Relaxed structures: C2/m Ni3Sn4(100) on P3221 SiO2(10-10)

5 cells of Ni3Sn4(100) on 4 of SiO2(10-10), with [001] along [0001]; the film is strained by +3.5% and −3.5% in the plane and +0.2% along its normal. The learned potential PET-MAD placed the film on the substrate, for up to three pairs of terminations. DFT then relaxed up to 6 Å on each side of the interface, with the rest of the substrate held and the rest of the film rigid, and the same atoms of each slab alone.

The interface (30 Ni, 120 O, 60 Si and 40 Sn atoms), relaxed in r2SCAN+rVV10:
250
Lattice="0 5.3827 0 -19.496 0 0 0 0 46.08" pbc="T T F"
O -15.023 4.505 6.573
O -10.149 4.505 6.573
O -5.275 4.505 6.573
O -0.401 4.505 6.573
Si -14.653 3.753 7.824
Si -9.779 3.753 7.824
Si -4.905 3.753 7.824
Si -0.031 3.753 7.824
O -15.361 2.419 8.366
O -10.487 2.419 8.366
O -5.613 2.419 8.366
O -0.739 2.419 8.366
O -18.421 4.196 8.92
O -13.547 4.196 8.92
O -8.673 4.196 8.92
O -3.799 4.196 8.92
O -17.368 1.178 9.51
O -12.494 1.178 9.51
O -7.62 1.178 9.51
O -2.746 1.178 9.51
Si -15.901 1.794 9.756
Si -11.027 1.794 9.756
Si -6.153 1.794 9.756
Si -1.279 1.794 9.756
Si -18.336 5.38 10.032
Si -13.462 5.38 10.032
Si -8.588 5.38 10.032
Si -3.714 5.38 10.032
O -14.941 0.599 10.262
O -10.067 0.599 10.262
O -5.193 0.599 10.262
O -0.319 0.599 10.262
O -15.934 2.972 10.858
O -11.06 2.972 10.858
O -6.186 2.972 10.858
O -1.312 2.972 10.858
O -17.8 4.76 11.415
O -12.926 4.76 11.415
O -8.052 4.76 11.415
O -3.178 4.76 11.415
Si -16.877 3.579 12.019
Si -12.003 3.579 12.019
Si -7.129 3.579 12.019
Si -2.255 3.579 12.019
O -17.82 2.396 12.583
O -12.946 2.396 12.583
O -8.072 2.396 12.583
O -3.198 2.396 12.583
O -15.952 4.193 13.183
O -11.078 4.193 13.183
O -6.204 4.193 13.183
O -1.33 4.193 13.183
O -14.967 1.19 13.752
O -10.093 1.19 13.752
O -5.219 1.19 13.752
O -0.345 1.19 13.752
Si -18.364 1.794 13.978
Si -13.49 1.794 13.978
Si -8.616 1.794 13.978
Si -3.742 1.794 13.978
Si -15.927 0 14.278
Si -11.053 0 14.278
Si -6.179 0 14.278
Si -1.305 0 14.278
O -17.404 0.604 14.504
O -12.53 0.604 14.504
O -7.656 0.604 14.504
O -2.782 0.604 14.504
O -18.389 2.984 15.072
O -13.515 2.984 15.072
O -8.641 2.984 15.072
O -3.767 2.984 15.072
O -15.384 4.779 15.67
O -10.51 4.779 15.67
O -5.636 4.779 15.67
O -0.762 4.779 15.67
Si -19.323 3.588 16.238
Si -14.449 3.588 16.238
Si -9.575 3.588 16.238
Si -4.701 3.588 16.238
O -15.384 2.398 16.806
O -10.51 2.398 16.806
O -5.636 2.398 16.806
O -0.762 2.398 16.806
O -18.389 4.193 17.404
O -13.515 4.193 17.404
O -8.641 4.193 17.404
O -3.767 4.193 17.404
O -17.404 1.19 17.973
O -12.53 1.19 17.973
O -7.656 1.19 17.973
O -2.782 1.19 17.973
Si -15.927 1.794 18.199
Si -11.053 1.794 18.199
Si -6.179 1.794 18.199
Si -1.305 1.794 18.199
Si -18.364 0 18.499
Si -13.49 0 18.499
Si -8.616 0 18.499
Si -3.742 0 18.499
O -14.967 0.604 18.725
O -10.093 0.604 18.725
O -5.219 0.604 18.725
O -0.345 0.604 18.725
O -15.952 2.984 19.293
O -11.078 2.984 19.293
O -6.204 2.984 19.293
O -1.33 2.984 19.293
O -17.821 4.779 19.891
O -12.947 4.779 19.891
O -8.073 4.779 19.891
O -3.199 4.779 19.891
Si -16.886 3.588 20.459
Si -12.012 3.588 20.459
Si -7.138 3.588 20.459
Si -2.264 3.588 20.459
O -17.821 2.398 21.027
O -12.947 2.398 21.027
O -8.073 2.398 21.027
O -3.199 2.398 21.027
O -15.952 4.193 21.625
O -11.078 4.193 21.625
O -6.204 4.193 21.625
O -1.33 4.193 21.625
O -14.967 1.19 22.194
O -10.093 1.19 22.194
O -5.219 1.19 22.194
O -0.345 1.19 22.194
Si -18.364 1.794 22.42
Si -13.49 1.794 22.42
Si -8.616 1.794 22.42
Si -3.742 1.794 22.42
Si -11.057 0.005 22.713
Si -6.182 0.011 22.708
Si -15.922 5.377 22.725
Si -1.294 5.373 22.731
O -12.538 0.6 22.945
O -7.661 0.601 22.937
O -17.4 0.604 22.953
O -2.767 0.611 22.954
O -18.373 2.987 23.497
O -13.486 3.009 23.478
O -8.67 2.975 23.52
O -3.798 2.953 23.566
O -15.379 4.753 24.118
O -10.518 4.798 24.109
O -0.741 4.755 24.126
O -5.583 4.874 24.1
Si -19.231 3.617 24.699
Si -14.394 3.59 24.665
Si -9.634 3.568 24.668
Si -4.698 3.674 24.708
O -10.641 2.409 25.188
O -15.262 2.35 25.258
O -5.774 2.628 25.299
O -0.595 2.42 25.389
O -18.151 4.277 25.711
O -13.419 4.194 25.794
O -8.719 4.109 25.874
O -3.739 4.308 25.857
O -7.72 1.111 26.247
O -12.641 1.245 26.461
O -17.298 1.344 26.525
Si -11.128 1.82 26.608
Si -6.346 1.883 26.603
O -2.602 1.182 26.658
Si -15.739 1.783 26.686
Si -1.09 1.733 26.764
Si -18.048 5.328 26.947
Si -8.658 5.343 26.942
Si -3.749 0.071 27.038
O -5.202 0.821 27.038
Si -13.379 5.269 27.013
O -0.152 0.42 27.138
O -10.167 0.594 27.074
O -14.982 0.391 27.181
O -15.476 2.886 27.835
O -11.086 2.946 27.772
O -6.644 2.907 27.837
O -0.903 2.801 27.957
Ni -16.424 4.614 28.455
Ni -12.128 4.407 28.651
Ni -7.803 4.384 28.746
Ni -19.363 4.558 28.771
Ni -4.063 4.483 29.004
Sn -14.118 3.348 29.492
Sn -9.927 3.402 29.53
Sn -2.037 3.382 29.602
Sn -17.739 3.052 29.802
Sn -5.967 3.119 29.831
Sn -11.965 0.763 30.417
Sn -15.894 0.679 30.545
Sn -8.012 0.714 30.507
Sn -0.164 0.74 30.696
Sn -4.063 0.827 30.68
Ni -8.004 3.423 31.339
Ni -11.885 3.463 31.259
Ni -15.789 3.525 31.396
Ni -4.049 3.471 31.439
Ni -0.21 3.517 31.374
Ni -13.896 1.885 31.744
Ni -9.974 1.832 31.788
Ni -2.103 1.904 31.939
Ni -6.083 1.816 32.068
Ni -17.733 1.904 32.086
Sn -13.782 4.733 32.524
Sn -9.972 4.7 32.531
Sn -6.082 4.64 32.623
Sn -17.735 4.683 32.622
Sn -2.14 4.689 32.625
Sn -11.917 2.256 33.608
Sn -15.74 2.278 33.715
Sn -8.066 2.258 33.7
Sn -4.095 2.264 33.747
Sn -0.209 2.298 33.76
Ni -17.756 0.813 34.583
Ni -13.856 0.813 34.583
Ni -9.957 0.813 34.583
Ni -6.058 0.813 34.583
Ni -2.159 0.813 34.583
Sn -15.806 4.762 35.458
Sn -11.906 4.762 35.458
Sn -8.007 4.762 35.458
Sn -4.108 4.762 35.458
Sn -0.209 4.762 35.458
Sn -17.757 2.295 36.631
Sn -13.857 2.295 36.631
Sn -9.958 2.295 36.631
Sn -6.059 2.295 36.631
Sn -2.16 2.295 36.631
Ni -17.755 5.081 37.12
Ni -13.856 5.081 37.12
Ni -9.957 5.081 37.12
Ni -6.057 5.081 37.12
Ni -2.158 5.081 37.12
Ni -15.807 3.481 37.783
Ni -11.908 3.481 37.783
Ni -8.009 3.481 37.783
Ni -4.11 3.481 37.783
Ni -0.21 3.481 37.783
Sn -15.808 0.861 38.638
Sn -11.908 0.861 38.638
Sn -8.009 0.861 38.638
Sn -4.11 0.861 38.638
Sn -0.211 0.861 38.638
Sn -17.754 3.941 39.539
Sn -13.855 3.941 39.539
Sn -9.956 3.941 39.539
Sn -6.057 3.941 39.539
Sn -2.158 3.941 39.539

The strained slab of C2/m Ni3Sn4(100) alone (30 Ni and 40 Sn atoms), relaxed in r2SCAN+rVV10:
70
Lattice="0 5.3827 0 -19.496 0 0 0 0 24" pbc="T T F"
Sn -17.718 2.058 6.748
Ni -11.939 4.324 6.742
Ni -4.017 4.324 6.739
Ni -7.973 4.388 6.689
Ni -18.906 4.332 7.055
Ni -16.562 4.351 7.067
Sn -9.914 3.025 7.309
Sn -6.036 3.02 7.307
Sn -14.131 3.376 7.252
Sn -1.834 3.36 7.261
Sn -11.945 0.87 8.243
Sn -4.006 0.866 8.245
Sn -7.975 0.808 8.323
Sn -0.244 0.808 8.446
Sn -15.697 0.815 8.451
Ni -11.911 3.485 9.085
Ni -7.974 3.51 9.138
Ni -4.037 3.485 9.085
Ni -15.786 3.471 9.208
Ni -0.162 3.471 9.208
Ni -13.815 1.932 9.728
Ni -9.939 1.921 9.703
Ni -6.009 1.92 9.704
Ni -2.131 1.928 9.722
Ni -17.722 1.9 9.763
Sn -9.964 4.724 10.244
Sn -5.985 4.723 10.245
Sn -17.721 4.696 10.255
Sn -13.778 4.689 10.317
Sn -2.168 4.69 10.317
Sn -15.774 2.29 11.515
Sn -11.861 2.292 11.457
Sn -7.974 2.3 11.45
Sn -4.085 2.291 11.455
Sn -0.174 2.289 11.514
Ni -17.721 0.821 12.31
Ni -13.822 0.821 12.31
Ni -9.923 0.821 12.31
Ni -6.024 0.821 12.31
Ni -2.124 0.821 12.31
Sn -15.772 4.771 13.185
Sn -11.872 4.771 13.185
Sn -7.973 4.771 13.185
Sn -4.074 4.771 13.185
Sn -0.175 4.771 13.185
Sn -17.723 2.304 14.358
Sn -13.823 2.304 14.358
Sn -9.924 2.304 14.358
Sn -6.025 2.304 14.358
Sn -2.126 2.304 14.358
Ni -17.721 5.09 14.846
Ni -13.822 5.09 14.846
Ni -9.922 5.09 14.846
Ni -6.023 5.09 14.846
Ni -2.124 5.09 14.846
Ni -15.773 3.49 15.51
Ni -11.874 3.49 15.51
Ni -7.975 3.49 15.51
Ni -4.075 3.49 15.51
Ni -0.176 3.49 15.51
Sn -15.773 0.87 16.365
Sn -11.874 0.87 16.365
Sn -7.975 0.87 16.365
Sn -4.076 0.87 16.365
Sn -0.177 0.87 16.365
Sn -17.72 3.95 17.266
Sn -13.821 3.95 17.266
Sn -9.922 3.95 17.266
Sn -6.023 3.95 17.266
Sn -2.124 3.95 17.266

The interface (30 Ni, 120 O, 60 Si and 40 Sn atoms), relaxed in r2SCAN+rVV10:
250
Lattice="0 5.3827 0 -19.496 0 0 0 0 46.08" pbc="T T F"
O -18.512 3.945 7.123
O -13.638 3.945 7.123
O -8.764 3.945 7.123
O -3.89 3.945 7.123
O -16.743 0.761 7.362
O -11.87 0.761 7.362
O -6.995 0.761 7.362
O -2.122 0.761 7.362
Si -18.028 5.165 7.913
Si -13.154 5.165 7.913
Si -8.28 5.165 7.913
Si -3.406 5.165 7.913
Si -15.658 1.584 8.131
Si -10.784 1.584 8.131
Si -5.91 1.584 8.131
Si -1.036 1.584 8.131
O -19.09 1.032 8.219
O -14.216 1.032 8.219
O -9.342 1.032 8.219
O -4.468 1.032 8.219
O -15.938 2.802 9.075
O -11.064 2.802 9.075
O -6.19 2.802 9.075
O -1.316 2.802 9.075
O -17.526 4.863 9.477
O -12.652 4.863 9.477
O -7.778 4.863 9.477
O -2.904 4.863 9.477
Si -16.86 3.586 10.172
Si -11.986 3.586 10.172
Si -7.112 3.586 10.172
Si -2.238 3.586 10.172
O -17.87 2.469 10.747
O -12.996 2.469 10.747
O -8.122 2.469 10.747
O -3.248 2.469 10.747
O -15.924 4.16 11.359
O -11.05 4.16 11.359
O -6.176 4.16 11.359
O -1.302 4.16 11.359
O -14.964 1.18 11.882
O -10.09 1.18 11.882
O -5.216 1.18 11.882
O -0.342 1.18 11.882
Si -18.367 1.802 12.127
Si -13.493 1.802 12.127
Si -8.619 1.802 12.127
Si -3.745 1.802 12.127
Si -15.927 0 12.428
Si -11.053 0 12.428
Si -6.179 0 12.428
Si -1.305 0 12.428
O -17.404 0.604 12.653
O -12.53 0.604 12.653
O -7.656 0.604 12.653
O -2.782 0.604 12.653
O -18.389 2.984 13.222
O -13.515 2.984 13.222
O -8.641 2.984 13.222
O -3.767 2.984 13.222
O -15.384 4.779 13.82
O -10.51 4.779 13.82
O -5.636 4.779 13.82
O -0.762 4.779 13.82
Si -19.323 3.588 14.388
Si -14.449 3.588 14.388
Si -9.575 3.588 14.388
Si -4.701 3.588 14.388
O -15.384 2.398 14.956
O -10.51 2.398 14.956
O -5.636 2.398 14.956
O -0.762 2.398 14.956
O -18.389 4.193 15.554
O -13.515 4.193 15.554
O -8.641 4.193 15.554
O -3.767 4.193 15.554
O -17.404 1.19 16.123
O -12.53 1.19 16.123
O -7.656 1.19 16.123
O -2.782 1.19 16.123
Si -15.927 1.794 16.349
Si -11.053 1.794 16.349
Si -6.179 1.794 16.349
Si -1.305 1.794 16.349
Si -18.364 0 16.648
Si -13.49 0 16.648
Si -8.616 0 16.648
Si -3.742 0 16.648
O -14.967 0.604 16.874
O -10.093 0.604 16.874
O -5.219 0.604 16.874
O -0.345 0.604 16.874
O -15.952 2.984 17.443
O -11.078 2.984 17.443
O -6.204 2.984 17.443
O -1.33 2.984 17.443
O -17.821 4.779 18.041
O -12.947 4.779 18.041
O -8.073 4.779 18.041
O -3.199 4.779 18.041
Si -16.886 3.588 18.609
Si -12.012 3.588 18.609
Si -7.138 3.588 18.609
Si -2.264 3.588 18.609
O -17.821 2.398 19.177
O -12.947 2.398 19.177
O -8.073 2.398 19.177
O -3.199 2.398 19.177
O -15.952 4.193 19.775
O -11.078 4.193 19.775
O -6.204 4.193 19.775
O -1.33 4.193 19.775
O -14.967 1.19 20.344
O -10.093 1.19 20.344
O -5.219 1.19 20.344
O -0.345 1.19 20.344
Si -18.364 1.794 20.57
Si -13.49 1.794 20.57
Si -8.616 1.794 20.57
Si -3.742 1.794 20.57
Si -15.927 0 20.869
Si -11.053 0 20.869
Si -6.179 0 20.869
Si -1.305 0 20.869
O -17.404 0.604 21.095
O -12.53 0.604 21.095
O -7.656 0.604 21.095
O -2.782 0.604 21.095
O -18.389 2.984 21.664
O -13.515 2.984 21.664
O -8.641 2.984 21.664
O -3.767 2.984 21.664
O -15.363 4.773 22.264
O -10.525 4.776 22.264
O -5.663 4.772 22.261
O -0.766 4.77 22.258
Si -19.35 3.565 22.832
Si -9.588 3.58 22.81
Si -4.744 3.562 22.801
Si -14.383 3.629 22.87
O -10.507 2.348 23.317
O -5.676 2.32 23.257
O -0.798 2.369 23.381
O -15.262 2.478 23.592
O -18.451 4.16 24.033
O -8.643 4.18 23.967
O -3.859 4.156 24.002
O -13.382 4.289 23.965
O -17.284 1.089 24.476
O -2.728 1.036 24.613
O -7.655 1.164 24.566
O -12.479 1.29 24.711
Si -6.203 1.85 24.707
Si -1.326 1.808 24.809
Si -10.973 1.858 24.781
Si -15.863 1.735 24.893
Si -18.334 0.013 25.069
Si -13.36 0.008 25.148
Si -3.821 5.342 25.097
Si -8.608 5.353 25.067
O -10.068 0.619 25.309
O -5.234 0.708 25.319
O -14.859 0.558 25.407
O -0.267 0.703 25.355
O -6.216 3.182 25.612
O -10.809 3.138 25.736
O -1.501 3.069 25.804
O -16.082 2.781 26.108
O -3.54 4.644 26.538
O -12.737 4.725 26.526
O -8.163 4.7 26.5
O -17.741 4.785 26.455
Si -6.869 3.694 27.033
Si -17.217 3.348 27.146
Si -2.392 3.539 27.113
Si -11.323 3.868 27.114
O -18.436 2.34 27.382
O -3.29 2.274 27.558
O -7.631 2.413 27.661
O -12.032 2.68 28
Ni -5.327 4.914 28.135
Ni -9.546 4.962 28.074
Ni -1.276 4.979 28.417
Ni -16.867 5.127 28.413
Ni -13.364 5.204 28.372
Sn -7.317 0.868 28.966
Sn -18.872 1.149 29.035
Sn -3.336 0.925 29.068
Sn -11.266 1.029 29.062
Sn -15.112 1.344 29.12
Sn -5.342 3.431 30.112
Sn -9.263 3.463 30.067
Sn -1.443 3.449 30.234
Sn -13.115 3.524 30.181
Sn -16.987 3.558 30.224
Ni -5.349 0.785 30.65
Ni -9.236 0.793 30.654
Ni -13.118 0.772 30.787
Ni -1.405 0.831 30.752
Ni -17.017 0.86 30.837
Ni -7.293 2.349 31.416
Ni -3.385 2.345 31.483
Ni -18.95 2.413 31.485
Ni -15.046 2.412 31.537
Ni -11.194 2.361 31.458
Sn -11.12 4.988 32.045
Sn -7.282 4.97 31.992
Sn -3.406 5.006 32.038
Sn -18.978 5.034 32.056
Sn -15.072 5.048 32.072
Sn -17.018 1.989 33.246
Sn -13.1 1.972 33.223
Sn -9.213 1.987 33.156
Sn -5.341 1.977 33.166
Sn -1.42 1.982 33.215
Ni -18.966 3.469 34.035
Ni -15.067 3.469 34.035
Ni -11.168 3.469 34.035
Ni -7.269 3.469 34.035
Ni -3.37 3.469 34.035
Sn -17.017 4.903 34.91
Sn -13.117 4.903 34.91
Sn -9.218 4.903 34.91
Sn -5.319 4.903 34.91
Sn -1.42 4.903 34.91
Sn -18.968 1.987 36.083
Sn -15.068 1.987 36.083
Sn -11.169 1.987 36.083
Sn -7.27 1.987 36.083
Sn -3.371 1.987 36.083
Ni -18.966 4.584 36.572
Ni -15.067 4.584 36.572
Ni -11.167 4.584 36.572
Ni -7.268 4.584 36.572
Ni -3.369 4.584 36.572
Ni -17.018 0.801 37.236
Ni -13.119 0.801 37.236
Ni -9.22 0.801 37.236
Ni -5.321 0.801 37.236
Ni -1.421 0.801 37.236
Sn -17.019 3.421 38.09
Sn -13.119 3.421 38.09
Sn -9.22 3.421 38.09
Sn -5.321 3.421 38.09
Sn -1.422 3.421 38.09
Sn -18.965 0.341 38.992
Sn -15.066 0.341 38.992
Sn -11.167 0.341 38.992
Sn -7.268 0.341 38.992
Sn -3.369 0.341 38.992

The interface (30 Ni, 120 O, 60 Si and 40 Sn atoms), relaxed in r2SCAN+rVV10:
250
Lattice="0 5.3827 0 -19.496 0 0 0 0 48" pbc="T T F"
O -15.023 4.505 7.366
O -10.149 4.505 7.366
O -5.275 4.505 7.366
O -0.401 4.505 7.366
Si -14.653 3.753 8.617
Si -9.779 3.753 8.617
Si -4.905 3.753 8.617
Si -0.031 3.753 8.617
O -15.361 2.419 9.159
O -10.487 2.419 9.159
O -5.613 2.419 9.159
O -0.739 2.419 9.159
O -18.421 4.196 9.713
O -13.547 4.196 9.713
O -8.673 4.196 9.713
O -3.799 4.196 9.713
O -17.368 1.178 10.303
O -12.494 1.178 10.303
O -7.62 1.178 10.303
O -2.746 1.178 10.303
Si -15.901 1.794 10.549
Si -11.027 1.794 10.549
Si -6.153 1.794 10.549
Si -1.279 1.794 10.549
Si -18.336 5.38 10.825
Si -13.462 5.38 10.825
Si -8.588 5.38 10.825
Si -3.714 5.38 10.825
O -14.941 0.599 11.055
O -10.067 0.599 11.055
O -5.193 0.599 11.055
O -0.319 0.599 11.055
O -15.934 2.972 11.651
O -11.06 2.972 11.651
O -6.186 2.972 11.651
O -1.312 2.972 11.651
O -17.8 4.76 12.208
O -12.926 4.76 12.208
O -8.052 4.76 12.208
O -3.178 4.76 12.208
Si -16.877 3.579 12.811
Si -12.003 3.579 12.811
Si -7.129 3.579 12.811
Si -2.255 3.579 12.811
O -17.82 2.396 13.376
O -12.946 2.396 13.376
O -8.072 2.396 13.376
O -3.198 2.396 13.376
O -15.952 4.193 13.976
O -11.078 4.193 13.976
O -6.204 4.193 13.976
O -1.33 4.193 13.976
O -14.967 1.19 14.544
O -10.093 1.19 14.544
O -5.219 1.19 14.544
O -0.345 1.19 14.544
Si -18.364 1.794 14.77
Si -13.49 1.794 14.77
Si -8.616 1.794 14.77
Si -3.742 1.794 14.77
Si -15.927 0 15.07
Si -11.053 0 15.07
Si -6.179 0 15.07
Si -1.305 0 15.07
O -17.404 0.604 15.296
O -12.53 0.604 15.296
O -7.656 0.604 15.296
O -2.782 0.604 15.296
O -18.389 2.984 15.865
O -13.515 2.984 15.865
O -8.641 2.984 15.865
O -3.767 2.984 15.865
O -15.384 4.779 16.463
O -10.51 4.779 16.463
O -5.636 4.779 16.463
O -0.762 4.779 16.463
Si -19.323 3.588 17.031
Si -14.449 3.588 17.031
Si -9.575 3.588 17.031
Si -4.701 3.588 17.031
O -15.384 2.398 17.599
O -10.51 2.398 17.599
O -5.636 2.398 17.599
O -0.762 2.398 17.599
O -18.389 4.193 18.197
O -13.515 4.193 18.197
O -8.641 4.193 18.197
O -3.767 4.193 18.197
O -17.404 1.19 18.765
O -12.53 1.19 18.765
O -7.656 1.19 18.765
O -2.782 1.19 18.765
Si -15.927 1.794 18.991
Si -11.053 1.794 18.991
Si -6.179 1.794 18.991
Si -1.305 1.794 18.991
Si -18.364 0 19.291
Si -13.49 0 19.291
Si -8.616 0 19.291
Si -3.742 0 19.291
O -14.967 0.604 19.517
O -10.093 0.604 19.517
O -5.219 0.604 19.517
O -0.345 0.604 19.517
O -15.952 2.984 20.086
O -11.078 2.984 20.086
O -6.204 2.984 20.086
O -1.33 2.984 20.086
O -17.821 4.779 20.684
O -12.947 4.779 20.684
O -8.073 4.779 20.684
O -3.199 4.779 20.684
Si -16.886 3.588 21.252
Si -12.012 3.588 21.252
Si -7.138 3.588 21.252
Si -2.264 3.588 21.252
O -17.821 2.398 21.82
O -12.947 2.398 21.82
O -8.073 2.398 21.82
O -3.199 2.398 21.82
O -15.952 4.193 22.418
O -11.078 4.193 22.418
O -6.204 4.193 22.418
O -1.33 4.193 22.418
O -14.967 1.19 22.986
O -10.093 1.19 22.986
O -5.219 1.19 22.986
O -0.345 1.19 22.986
Si -18.364 1.794 23.212
Si -13.49 1.794 23.212
Si -8.616 1.794 23.212
Si -3.742 1.794 23.212
Si -15.924 0.005 23.506
Si -1.302 0 23.512
Si -11.05 5.378 23.519
Si -6.176 5.379 23.517
O -17.405 0.6 23.732
O -12.526 0.607 23.736
O -7.652 0.606 23.745
O -2.78 0.603 23.737
O -13.569 2.941 24.34
O -18.389 2.967 24.329
O -8.608 3.01 24.28
O -3.767 2.976 24.305
O -10.531 4.742 24.904
O -15.352 4.827 24.897
O -5.618 4.78 24.908
O -0.732 4.804 24.899
Si -9.531 3.601 25.467
Si -19.233 3.684 25.503
Si -14.417 3.662 25.503
Si -4.606 3.661 25.493
O -10.369 2.326 26.033
O -5.458 2.548 26.286
O -15.405 2.648 26.279
O -0.636 2.586 26.266
O -13.308 4.289 26.499
O -8.562 4.332 26.546
O -18.192 4.413 26.512
O -3.53 4.358 26.473
O -7.44 1.29 27.345
O -2.692 1.331 27.324
O -12.306 1.144 27.527
Si -10.849 1.877 27.523
O -17.323 1.333 27.587
Si -5.944 1.84 27.65
Si -1.198 1.897 27.612
Si -8.405 0.037 27.742
Si -3.539 0.003 27.72
Si -15.797 1.894 27.653
Si -13.378 5.331 27.738
Si -18.275 0.024 27.794
O -14.871 0.577 27.756
O -0.296 0.587 27.948
O -5.061 0.514 27.994
O -9.832 0.732 28.105
O -10.854 3.249 28.345
O -1.221 2.919 28.849
O -5.84 2.845 28.926
O -15.592 2.861 28.937
Sn -7.351 4.118 29.785
Sn -13.893 3.97 29.895
Sn -2.849 4.154 29.897
Sn -18.143 4.223 30.1
Sn -10.612 3.705 30.296
Ni -4.726 2.629 30.716
Ni -0.717 2.861 30.742
Ni -16.264 2.698 30.817
Ni -12.557 2.437 31.245
Ni -8.602 2.487 31.166
Sn -2.69 1.257 31.511
Sn -14.517 0.931 31.613
Sn -6.596 1.003 31.567
Sn -18.325 1.294 31.559
Sn -10.558 0.926 31.679
Sn -4.646 4.133 32.724
Sn -16.454 4.156 32.823
Sn -0.787 4.243 32.772
Sn -12.539 4.085 33.034
Sn -8.523 4.081 33.007
Ni -4.645 1.443 33.239
Ni -16.432 1.466 33.308
Ni -0.799 1.52 33.253
Ni -8.552 1.36 33.415
Ni -12.517 1.345 33.47
Ni -2.747 5.31 34.138
Ni -10.526 5.213 34.183
Ni -18.362 5.331 34.167
Ni -14.504 5.258 34.187
Ni -6.569 5.259 34.157
Sn -2.73 2.625 34.62
Sn -10.529 2.511 34.711
Sn -18.382 2.62 34.656
Sn -14.521 2.552 34.682
Sn -6.533 2.553 34.665
Sn -16.39 0.195 35.888
Sn -12.49 0.195 35.888
Sn -8.591 0.195 35.888
Sn -4.692 0.195 35.888
Sn -0.793 0.195 35.888
Ni -18.339 4.118 36.689
Ni -14.44 4.118 36.689
Ni -10.541 4.118 36.689
Ni -6.642 4.118 36.689
Ni -2.743 4.118 36.689
Sn -16.391 2.66 37.509
Sn -12.491 2.66 37.509
Sn -8.592 2.66 37.509
Sn -4.693 2.66 37.509
Sn -0.794 2.66 37.509
Sn -18.34 0.131 38.847
Sn -14.441 0.131 38.847
Sn -10.541 0.131 38.847
Sn -6.642 0.131 38.847
Sn -2.743 0.131 38.847
Ni -18.341 2.895 39.174
Ni -14.442 2.895 39.174
Ni -10.543 2.895 39.174
Ni -6.644 2.895 39.174
Ni -2.745 2.895 39.174
Ni -16.39 1.385 39.799
Ni -12.491 1.385 39.799
Ni -8.592 1.385 39.799
Ni -4.693 1.385 39.799
Ni -0.793 1.385 39.799
Sn -16.392 3.929 40.656
Sn -12.492 3.929 40.656
Sn -8.593 3.929 40.656
Sn -4.694 3.929 40.656
Sn -0.795 3.929 40.656

The strained slab of C2/m Ni3Sn4(100) alone (30 Ni and 40 Sn atoms), relaxed in r2SCAN+rVV10:
70
Lattice="0 5.3827 0 -19.496 0 0 0 0 24" pbc="T T F"
Sn -18.351 3.877 6.691
Sn -14.452 3.877 6.691
Sn -10.552 3.877 6.69
Sn -6.653 3.877 6.691
Sn -2.754 3.877 6.691
Ni -16.401 2.573 7.623
Ni -12.502 2.573 7.623
Ni -8.603 2.573 7.623
Ni -4.703 2.573 7.623
Ni -0.804 2.573 7.623
Sn -18.35 0.999 8.235
Sn -14.451 0.999 8.235
Sn -10.552 0.999 8.235
Sn -6.653 0.999 8.235
Sn -2.754 0.999 8.235
Sn -16.401 4.125 9.502
Sn -12.501 4.126 9.501
Sn -8.602 4.126 9.501
Sn -4.703 4.125 9.502
Sn -0.804 4.125 9.502
Ni -16.401 1.399 9.984
Ni -12.502 1.399 9.983
Ni -8.602 1.399 9.983
Ni -4.703 1.399 9.984
Ni -0.804 1.399 9.984
Ni -18.35 5.279 10.817
Ni -14.451 5.279 10.817
Ni -10.552 5.279 10.817
Ni -6.653 5.279 10.817
Ni -2.753 5.279 10.817
Sn -18.35 2.567 11.302
Sn -14.451 2.567 11.302
Sn -10.552 2.567 11.302
Sn -6.653 2.567 11.302
Sn -2.754 2.567 11.302
Sn -16.4 0.193 12.518
Sn -12.501 0.193 12.518
Sn -8.602 0.193 12.518
Sn -4.703 0.193 12.518
Sn -0.804 0.193 12.518
Ni -18.35 4.116 13.319
Ni -14.451 4.116 13.319
Ni -10.552 4.116 13.319
Ni -6.652 4.116 13.319
Ni -2.753 4.116 13.319
Sn -16.401 2.658 14.139
Sn -12.502 2.658 14.139
Sn -8.603 2.658 14.139
Sn -4.704 2.658 14.139
Sn -0.805 2.658 14.139
Sn -18.351 0.129 15.476
Sn -14.451 0.129 15.476
Sn -10.552 0.129 15.476
Sn -6.653 0.129 15.476
Sn -2.754 0.129 15.476
Ni -18.352 2.892 15.804
Ni -14.453 2.892 15.804
Ni -10.554 2.892 15.804
Ni -6.655 2.892 15.804
Ni -2.755 2.892 15.804
Ni -16.401 1.383 16.429
Ni -12.502 1.383 16.429
Ni -8.603 1.383 16.429
Ni -4.703 1.383 16.429
Ni -0.804 1.383 16.429
Sn -16.402 3.926 17.286
Sn -12.503 3.926 17.286
Sn -8.604 3.926 17.286
Sn -4.705 3.926 17.286
Sn -0.805 3.926 17.286
